Relaxed structures from a DFT study of CH adsorbed on Ru/Si-terminated CsCl-type RuSi(110)

They can include metastable forms and reference structures, such as a clean host or a free molecule. Learned potentials proposed many of the starting structures, and made any amorphous part.

A slab (CHRu32Si32), relaxed in rev-vdW-DF2 with the first 32 atoms held:
66
Lattice="10.1525 0 0 -3.3842 9.5719 0 0 0 22.5" pbc="T T F"
Ru 0.846 1.196 6
Si 3.384 1.196 6
Ru 5.922 1.196 6
Si 8.46 1.196 6
Si 0 3.59 6
Ru 2.538 3.59 6
Si 5.076 3.59 6
Ru 7.614 3.59 6
Ru -0.846 5.982 6
Si 1.692 5.982 6
Ru 4.23 5.982 6
Si 6.768 5.982 6
Si -1.692 8.375 6
Ru 0.846 8.375 6
Si 3.384 8.375 6
Ru 5.922 8.375 6
Si 0 0 8.072
Ru 2.538 0 8.072
Si 5.076 0 8.072
Ru 7.614 0 8.072
Ru -0.846 2.393 8.072
Si 1.692 2.393 8.072
Ru 4.23 2.393 8.072
Si 6.768 2.393 8.072
Si -1.692 4.786 8.072
Ru 0.846 4.786 8.072
Si 3.384 4.786 8.072
Ru 5.922 4.786 8.072
Ru -2.538 7.179 8.072
Si 0 7.179 8.072
Ru 2.538 7.179 8.072
Si 5.076 7.179 8.072
Ru 0.847 1.197 10.088
Ru 5.926 1.194 10.098
Ru 2.538 3.59 10.096
Ru 7.615 3.59 10.093
Ru -0.849 5.985 10.098
Ru 4.23 5.982 10.088
Ru 0.846 8.376 10.093
Ru 5.922 8.376 10.08
Si 3.384 1.202 10.18
Si 8.46 1.197 10.186
Si 0.005 3.591 10.18
Si 5.071 3.588 10.18
Si 1.692 5.977 10.18
Si 6.769 5.982 10.186
Si -1.691 8.375 10.186
Si 3.383 8.376 10.186
Ru 2.542 0.016 12.125
Ru -0.833 2.402 12.124
Ru 4.234 2.39 12.126
Ru 0.841 4.789 12.126
Ru 5.909 4.776 12.125
Ru 2.533 7.163 12.124
Ru 7.602 7.187 12.121
Ru 4.243 9.563 12.122
Si 5.115 0.011 12.257
Si 0.074 0.104 12.309
Si 1.713 2.422 12.29
Si 6.771 2.352 12.258
Si -1.695 4.826 12.258
Si 3.364 4.757 12.29
Si 5.002 7.073 12.31
Si -0.039 7.168 12.258
C 5.924 8.374 13.31
H 5.924 8.373 14.406

A slab (CHRu32Si32), relaxed in rev-vdW-DF2 with the first 32 atoms held:
66
Lattice="10.1525 0 0 -3.3842 9.5719 0 0 0 22.5" pbc="T T F"
Ru 0.846 1.196 6
Si 3.384 1.196 6
Ru 5.922 1.196 6
Si 8.46 1.196 6
Si 0 3.59 6
Ru 2.538 3.59 6
Si 5.076 3.59 6
Ru 7.614 3.59 6
Ru -0.846 5.982 6
Si 1.692 5.982 6
Ru 4.23 5.982 6
Si 6.768 5.982 6
Si -1.692 8.375 6
Ru 0.846 8.375 6
Si 3.384 8.375 6
Ru 5.922 8.375 6
Si 0 0 8.072
Ru 2.538 0 8.072
Si 5.076 0 8.072
Ru 7.614 0 8.072
Ru -0.846 2.393 8.072
Si 1.692 2.393 8.072
Ru 4.23 2.393 8.072
Si 6.768 2.393 8.072
Si -1.692 4.786 8.072
Ru 0.846 4.786 8.072
Si 3.384 4.786 8.072
Ru 5.922 4.786 8.072
Ru -2.538 7.179 8.072
Si 0 7.179 8.072
Ru 2.538 7.179 8.072
Si 5.076 7.179 8.072
Ru 0.852 1.182 10.091
Si 0.005 3.595 10.145
Ru 2.521 3.602 10.072
Ru -0.85 5.974 10.088
Ru 4.213 5.994 10.072
Ru 0.853 8.382 10.088
Si 3.381 8.369 10.145
Ru 5.938 8.375 10.091
Si 3.374 1.194 10.167
Ru 5.944 1.204 10.152
Si 8.469 1.19 10.184
Si 5.046 3.611 10.165
Ru 7.615 3.566 10.152
Si 1.69 5.984 10.19
Si 6.767 5.992 10.167
Si -1.674 8.363 10.187
Ru 4.139 2.415 12.106
Ru 0.822 4.752 12.118
Ru 5.872 4.865 12.107
Ru -2.516 7.143 12.132
Ru 2.561 7.213 12.118
Ru -0.805 9.563 12.132
Ru -0.754 2.316 12.167
Si 3.355 4.807 12.229
Si 0.016 7.168 12.237
Si -3.279 9.498 12.209
Ru 4.333 9.51 12.168
Si 5.119 0.038 12.263
Si 6.509 2.575 12.338
Si 8.439 4.733 12.264
Si 1.673 2.37 12.367
Si 5.092 7.204 12.368
C 7.772 1.683 13.3
H 7.862 1.62 14.393
